Relaxed crystal structures

K2Lu(CO3)(PO4) (P21/m), relaxed in r2SCAN:
{"group": "P2_1/m", "cell": {"a": 5.65, "b": 6.997, "c": 9.963, "beta": 89.96}, "sites": [["K", "4f", 0.2547, 0.0195, 0.2186], ["Lu", "2e", 0.2076, 0.25, 0.625], ["C", "2e", 0.2605, 0.25, 0.8938], ["P", "2e", 0.7147, 0.25, 0.434], ["O", "2e", 0.0519, 0.25, 0.8379], ["O", "2e", 0.2935, 0.25, 0.0172], ["O", "2e", 0.4368, 0.25, 0.807], ["O", "2e", 0.4411, 0.25, 0.4488], ["O", "2e", 0.8287, 0.25, 0.5755], ["O", "4f", 0.2072, 0.5688, 0.6412]]}

KLuZnSe3 (Cmcm), relaxed in r2SCAN:
{"group": "Cmcm", "cell": {"a": 4.063, "b": 14.713, "c": 10.769}, "sites": [["K", "4c", 0, 0.2526, 0.25], ["Lu", "4a", 0, 0, 0], ["Zn", "4c", 0, 0.5368, 0.25], ["Se", "4c", 0, 0.9348, 0.25], ["Se", "8f", 0, 0.3749, 0.5604]]}

KLuSe2 (R-3m), relaxed in r2SCAN:
{"group": "R-3m", "cell": {"a": 4.122, "c": 22.794}, "sites": [["K", "3a", 0, 0, 0], ["Lu", "3b", 0, 0, 0.5], ["Se", "6c", 0, 0, 0.2343]]}

KLuMgSe3 (Cmcm), relaxed in r2SCAN:
{"group": "Cmcm", "cell": {"a": 4.158, "b": 14.777, "c": 10.959}, "sites": [["K", "4c", 0, 0.2564, 0.25], ["Lu", "4a", 0, 0, 0], ["Mg", "4c", 0, 0.5363, 0.25], ["Se", "4c", 0, 0.935, 0.25], ["Se", "8f", 0, 0.3757, 0.5547]]}

KLuMgSe3 (Cmcm), relaxed in HSEsol:
{"group": "Cmcm", "cell": {"a": 4.128, "b": 14.65, "c": 10.852}, "sites": [["K", "4c", 0, 0.2556, 0.25], ["Lu", "4a", 0, 0, 0], ["Mg", "4c", 0, 0.5356, 0.25], ["Se", "4c", 0, 0.9335, 0.25], ["Se", "8f", 0, 0.3753, 0.5538]]}
